Relaxed point defects in PbPtBr6 (C2/c)

Each is one defect in a periodic cell, named by the atoms that it adds and removes. Nearby atoms may have rearranged, and its site needn't be the most stable one. Unless it was free, the lattice is the bulk crystal's, which may come from another functional.

Bi in place of one Pt atom (BiBr36Pb6Pt5, charge +1), loosely relaxed in r2SCAN+rVV10:
48
Lattice="-9.7518 0 -0.2306 -0.1077 0 -10.6076 -4.8759 -13.7433 -0.1153" pbc="T T T"
Bi -12.298 -11.452 -10.893
Br -8.111 -0.322 -10.778
Br -6.807 -13.662 -10.732
Br -3.173 -4.708 -10.677
Pt -2.546 -2.313 -10.656
Br -9.724 -6.208 -10.139
Br -5.08 -10.817 -9.96
Br -4.86 -1.693 -10.026
Br -6.879 -7.111 -8.376
Br -11.741 -11.735 -8.274
Br -1.997 -2.566 -8.246
Pb -9.799 -8.425 -8.122
Pb -4.965 -3.949 -8.052
Pb -5.087 -13.173 -8.008
Br -7.928 -11.772 -7.875
Br -7.892 -2.613 -7.897
Br -2.989 -7.135 -7.766
Br -9.893 -6.226 -6.178
Br -5.04 -10.876 -6.109
Br -5.058 -1.684 -6.093
Br -12.898 -13.672 -5.656
Pt -12.229 -6.845 -5.582
Pt -7.37 -11.453 -5.476
Br -11.591 -9.232 -5.532
Br -7.95 -9.045 -5.537
Pt -7.383 -2.316 -5.489
Br -6.742 -4.704 -5.431
Br -3.117 -4.456 -5.406
Br -1.913 -0.118 -5.3
Br -9.718 -2.934 -4.891
Br -9.7 -12.031 -4.845
Br -4.802 -7.477 -4.748
Br -11.717 -6.552 -3.173
Br -6.809 -11.135 -3.079
Br -6.87 -2.021 -3.075
Br -12.746 -11.167 -2.906
Pb -9.656 -9.735 -2.945
Pb -9.812 -0.732 -2.949
Pb -4.893 -5.214 -2.784
Br -7.858 -6.593 -2.593
Br -2.98 -2.048 -2.462
Br -9.656 -12.085 -0.992
Br -9.886 -2.95 -0.933
Br -4.996 -7.47 -0.811
Br -11.502 -8.838 -0.292
Br -7.93 -9.24 -0.223
Pt -7.312 -6.847 -0.183
Br -6.681 -4.453 -0.161

Bi in place of one Pt atom (BiBr36Pb6Pt5, charge -1), relaxed in r2SCAN+rVV10:
48
Lattice="-9.7518 0 -0.2306 -0.1077 0 -10.6076 -4.8759 -13.7433 -0.1153" pbc="T T T"
Bi -12.276 -11.446 -10.868
Pt -7.415 -6.771 -10.726
Br -8.066 -9.154 -10.607
Br -8.035 -0.461 -10.557
Br -3.156 -4.772 -10.535
Br -5.175 -10.886 -9.88
Br -9.633 -6.057 -9.896
Br -4.785 -1.647 -9.934
Br -6.643 -6.857 -8.367
Pb -10.15 -8.616 -8.271
Br -1.782 -2.473 -8.333
Br -11.513 -11.387 -8.152
Pb -5.23 -13.256 -8.129
Pb -5.105 -4.025 -8.102
Br -7.97 -12.07 -7.797
Br -7.876 -2.817 -7.85
Br -3.053 -7.25 -7.727
Br -5.039 -10.907 -6.193
Br -9.915 -6.254 -6.195
Br -5.016 -1.697 -6.13
Br -12.858 -13.707 -5.837
Br -8.01 -9.091 -5.791
Br -3.125 -4.43 -5.561
Pt -7.35 -11.461 -5.468
Pt -7.34 -2.332 -5.481
Br -11.61 -9.185 -5.342
Pt -2.494 -6.814 -5.34
Br -6.709 -4.718 -5.259
Br -1.826 -0.087 -5.035
Br -9.665 -2.89 -4.837
Br -9.668 -12.005 -4.744
Br -4.823 -7.455 -4.707
Br -11.722 -6.342 -3.197
Br -6.742 -10.837 -3.14
Br -6.77 -1.884 -3.099
Br -12.887 -11.469 -2.991
Pb -9.525 -9.682 -2.83
Pb -9.413 -0.522 -2.793
Pb -4.744 -5.136 -2.735
Br -8.049 -6.684 -2.493
Br -3.204 -2.289 -2.451
Br -9.957 -3.081 -1.171
Br -9.529 -12.016 -1.042
Br -5.051 -7.496 -0.884
Br -11.554 -8.691 -0.48
Br -6.642 -13.735 -0.335
Br -6.679 -4.376 -0.287
Pt -2.424 -2.377 -0.099

Bi in place of one Pt atom (BiBr36Pb6Pt5, atomic moments summing to 0.8 μB), relaxed in r2SCAN+rVV10:
48
Lattice="-9.7518 0 -0.2306 -0.1077 0 -10.6076 -4.8759 -13.7433 -0.1153" pbc="T T T"
Bi -12.284 -11.444 -10.883
Pt -7.413 -6.806 -10.76
Br -8.042 -9.2 -10.651
Br -3.144 -4.743 -10.526
Br -8.028 -0.4 -10.512
Br -9.678 -6.139 -10.009
Br -4.812 -1.68 -9.956
Br -5.114 -10.836 -9.88
Br -6.709 -6.906 -8.379
Br -1.829 -2.429 -8.287
Br -11.544 -11.355 -8.215
Pb -10.055 -8.548 -8.185
Pb -5.277 -13.291 -8.092
Pb -5.162 -4.05 -8.091
Br -7.959 -11.954 -7.824
Br -7.922 -2.854 -7.845
Br -3.027 -7.313 -7.715
Br -9.894 -6.231 -6.235
Br -5.058 -1.703 -6.152
Br -5.025 -10.913 -6.149
Br -12.905 -13.716 -5.86
Br -7.947 -9.054 -5.708
Pt -12.216 -6.816 -5.569
Br -3.127 -4.442 -5.58
Pt -7.355 -11.45 -5.466
Pt -7.368 -2.338 -5.485
Br -11.556 -9.18 -5.305
Br -6.707 -4.713 -5.248
Br -1.886 -0.101 -5.109
Br -9.686 -11.986 -4.781
Br -9.69 -2.922 -4.819
Br -4.774 -7.453 -4.674
Br -11.664 -6.295 -3.209
Br -6.752 -10.945 -3.107
Br -6.803 -1.845 -3.107
Br -12.918 -11.531 -2.944
Pb -9.428 -9.604 -2.851
Pb -9.52 -0.596 -2.874
Pb -4.676 -5.107 -2.736
Br -7.999 -6.721 -2.54
Br -3.134 -2.249 -2.442
Br -9.911 -3.01 -1.053
Br -9.597 -12.056 -1.049
Br -5.021 -7.473 -0.861
Br -11.558 -8.748 -0.536
Br -6.668 -13.694 -0.293
Br -6.69 -4.409 -0.294
Pt -2.421 -2.345 -0.064
